Relaxed surfaces of BiMg2AsO6 (Cmcm)

Miller indices refer to the conventional cell with roughly a = 8.0 Å, b = 12.5 Å, c = 5.5 Å. A slab's termination, or an adsorbate's site, needn't be the most stable one. Unless it was free, the lattice is the bulk crystal's, which may come from another functional.

A (010) slab (4 As, 4 Bi, 8 Mg and 24 O atoms), relaxed in r2SCAN with the first 28 atoms held:
40
Lattice="5.3994 0 0 0 7.894 0 0 0 27.2986" pbc="T T F"
O 4.05 1.539 6.437
O 4.05 6.355 6.437
As 4.05 0 7.079
O 0.04 0 8.11
O 2.66 0 8.11
Bi 4.05 3.947 8.109
Mg 1.35 1.414 8.44
Mg 1.35 6.48 8.44
O 0 2.609 9.33
O 2.7 2.609 9.33
O 0 5.285 9.33
O 2.7 5.285 9.33
Mg 4.05 1.541 10.458
Bi 1.35 3.947 10.473
Mg 4.05 6.353 10.458
O 2.728 0 10.773
O 5.372 0 10.773
As 1.35 0 11.763
O 4.05 2.558 12.118
O 4.05 5.336 12.118
O 1.35 1.389 12.68
O 1.35 6.505 12.68
As 4.05 3.947 13.036
O 0.028 3.947 14.026
O 2.672 3.947 14.026
Bi 4.05 0 14.326
Mg 1.35 2.406 14.34
Mg 1.35 5.488 14.34
O 2.711 1.317 15.488
O 5.388 1.317 15.488
O 2.711 6.577 15.488
O 5.388 6.577 15.488
Mg 4.05 2.528 16.37
Mg 4.05 5.366 16.37
Bi 1.35 0 16.708
O 2.737 3.947 16.685
O 5.362 3.947 16.685
As 1.35 3.947 17.72
O 1.35 2.41 18.367
O 1.35 5.484 18.367

A (010) slab with OH added as an adsorbate (4 As, 4 Bi, 1 H, 8 Mg and 25 O atoms, net moment 1 μB), relaxed in r2SCAN with the first 28 atoms held:
42
Lattice="5.3994 0 0 0 7.894 0 0 0 27.2986" pbc="T T F"
O 4.05 1.539 6.437
O 4.05 6.355 6.437
As 4.05 0 7.079
O 0.04 0 8.11
O 2.66 0 8.11
Bi 4.05 3.947 8.109
Mg 1.35 1.414 8.44
Mg 1.35 6.48 8.44
O 0 2.609 9.33
O 2.7 2.609 9.33
O 0 5.285 9.33
O 2.7 5.285 9.33
Mg 4.05 1.541 10.458
Bi 1.35 3.947 10.473
Mg 4.05 6.353 10.458
O 2.728 0 10.773
O 5.372 0 10.773
As 1.35 0 11.763
O 4.05 2.558 12.118
O 4.05 5.336 12.118
O 1.35 1.389 12.68
O 1.35 6.505 12.68
As 4.05 3.947 13.036
O 0.028 3.947 14.026
O 2.672 3.947 14.026
Bi 4.05 0 14.326
Mg 1.35 2.406 14.34
Mg 1.35 5.488 14.34
O 0.056 1.259 15.409
O 2.774 1.322 15.513
O 0.007 6.529 15.478
O 2.738 6.478 15.476
Mg 4.121 5.215 16.203
Mg 4.197 2.318 16.619
O 0.195 3.855 16.58
Bi 1.352 7.811 16.689
O 2.943 3.862 17.05
As 1.4 4.115 17.758
O 4.952 1.353 18.152
O 1.297 5.695 18.249
O 1.192 2.839 18.892
H 4.865 1.443 19.105

A (010) slab with OH added as an adsorbate (4 As, 4 Bi, 1 H, 8 Mg and 25 O atoms, net moment 1 μB), relaxed in r2SCAN with the first 28 atoms held:
42
Lattice="5.3994 0 0 0 7.894 0 0 0 27.2986" pbc="T T F"
O 4.05 1.539 6.437
O 4.05 6.355 6.437
As 4.05 0 7.079
O 0.04 0 8.11
O 2.66 0 8.11
Bi 4.05 3.947 8.109
Mg 1.35 1.414 8.44
Mg 1.35 6.48 8.44
O 0 2.609 9.33
O 2.7 2.609 9.33
O 0 5.285 9.33
O 2.7 5.285 9.33
Mg 4.05 1.541 10.458
Bi 1.35 3.947 10.473
Mg 4.05 6.353 10.458
O 2.728 0 10.773
O 5.372 0 10.773
As 1.35 0 11.763
O 4.05 2.558 12.118
O 4.05 5.336 12.118
O 1.35 1.389 12.68
O 1.35 6.505 12.68
As 4.05 3.947 13.036
O 0.028 3.947 14.026
O 2.672 3.947 14.026
Bi 4.05 0 14.326
Mg 1.35 2.406 14.34
Mg 1.35 5.488 14.34
O 2.644 1.271 15.372
O 5.348 6.472 15.448
O 5.325 1.331 15.527
O 2.692 6.519 15.461
Mg 3.977 5.208 16.24
Mg 3.879 2.26 16.717
O 2.514 3.852 16.714
Bi 1.411 7.78 16.679
O 5.172 3.873 17.078
As 1.272 4.229 17.849
O 3.299 0.723 17.862
O 1.367 5.917 18.104
H 3.214 0.702 18.822
O 1.45 3.352 19.229

A (010) slab (4 As, 4 Bi, 8 Mg and 24 O atoms), relaxed in r2SCAN with the first 28 atoms held:
40
Lattice="5.3994 0 0 0 7.894 0 0 0 27.2986" pbc="T T F"
O 4.05 1.539 6.437
O 4.05 6.355 6.437
As 4.05 0 7.079
O 0.04 0 8.11
O 2.66 0 8.11
Bi 4.05 3.947 8.109
Mg 1.35 1.414 8.44
Mg 1.35 6.48 8.44
O 0 2.609 9.33
O 2.7 2.609 9.33
O 0 5.285 9.33
O 2.7 5.285 9.33
Mg 4.05 1.541 10.458
Bi 1.35 3.947 10.473
Mg 4.05 6.353 10.458
O 2.728 0 10.773
O 5.372 0 10.773
As 1.35 0 11.763
O 4.05 2.558 12.118
O 4.05 5.336 12.118
O 1.35 1.389 12.68
O 1.35 6.505 12.68
As 4.05 3.947 13.036
O 0.028 3.947 14.026
O 2.672 3.947 14.026
Bi 4.05 0 14.326
Mg 1.35 2.406 14.34
Mg 1.35 5.488 14.34
O 0.086 1.323 15.417
O 2.603 6.741 15.37
O 2.85 1.511 15.451
O 5.365 6.614 15.61
Mg 4.326 2.823 15.934
O 0.807 3.832 16.26
Bi 1.483 0.173 16.631
Mg 5.018 5.347 17.039
O 3.47 4.157 17.118
As 1.845 3.855 17.657
O 1.794 2.349 18.324
O 1.173 5.257 18.332

A (010) slab (4 As, 4 Bi, 8 Mg and 24 O atoms), relaxed in HSE06+D4 with the first 28 atoms held:
40
Lattice="5.3994 0 0 0 7.894 0 0 0 27.2986" pbc="T T F"
O 4.05 1.539 6.437
O 4.05 6.355 6.437
As 4.05 0 7.079
O 0.04 0 8.11
O 2.66 0 8.11
Bi 4.05 3.947 8.109
Mg 1.35 1.414 8.44
Mg 1.35 6.48 8.44
O 0 2.609 9.33
O 2.7 2.609 9.33
O 0 5.285 9.33
O 2.7 5.285 9.33
Mg 4.05 1.541 10.458
Bi 1.35 3.947 10.473
Mg 4.05 6.353 10.458
O 2.728 0 10.773
O 5.372 0 10.773
As 1.35 0 11.763
O 4.05 2.558 12.118
O 4.05 5.336 12.118
O 1.35 1.389 12.68
O 1.35 6.505 12.68
As 4.05 3.947 13.036
O 0.028 3.947 14.026
O 2.672 3.947 14.026
Bi 4.05 0 14.326
Mg 1.35 2.406 14.34
Mg 1.35 5.488 14.34
O 0.087 1.318 15.406
O 2.855 1.5 15.431
O 2.6 6.75 15.353
O 5.363 6.623 15.602
Mg 4.326 2.811 15.922
O 0.81 3.821 16.245
Bi 1.483 0.171 16.6
Mg 5.024 5.337 17.008
O 3.471 4.161 17.077
As 1.858 3.852 17.621
O 1.828 2.352 18.287
O 1.181 5.245 18.296

A (010) slab with OH added as an adsorbate (4 As, 4 Bi, 1 H, 8 Mg and 25 O atoms, net moment 1 μB), relaxed in HSE06+D4 with the first 28 atoms held:
42
Lattice="5.3994 0 0 0 7.894 0 0 0 27.2986" pbc="T T F"
O 4.05 1.539 6.437
O 4.05 6.355 6.437
As 4.05 0 7.079
O 0.04 0 8.11
O 2.66 0 8.11
Bi 4.05 3.947 8.109
Mg 1.35 1.414 8.44
Mg 1.35 6.48 8.44
O 0 2.609 9.33
O 2.7 2.609 9.33
O 0 5.285 9.33
O 2.7 5.285 9.33
Mg 4.05 1.541 10.458
Bi 1.35 3.947 10.473
Mg 4.05 6.353 10.458
O 2.728 0 10.773
O 5.372 0 10.773
As 1.35 0 11.763
O 4.05 2.558 12.118
O 4.05 5.336 12.118
O 1.35 1.389 12.68
O 1.35 6.505 12.68
As 4.05 3.947 13.036
O 0.028 3.947 14.026
O 2.672 3.947 14.026
Bi 4.05 0 14.326
Mg 1.35 2.406 14.34
Mg 1.35 5.488 14.34
O 0.056 1.251 15.395
O 2.779 1.305 15.504
O 2.736 6.485 15.458
O 5.398 6.532 15.461
Mg 4.111 5.207 16.163
Mg 4.199 2.321 16.597
O 0.178 3.864 16.564
Bi 1.351 7.8 16.657
O 2.922 3.855 16.986
As 1.399 4.116 17.716
O 5.005 1.432 18.145
O 1.316 5.693 18.199
O 1.21 2.852 18.858
H 4.872 1.511 19.091
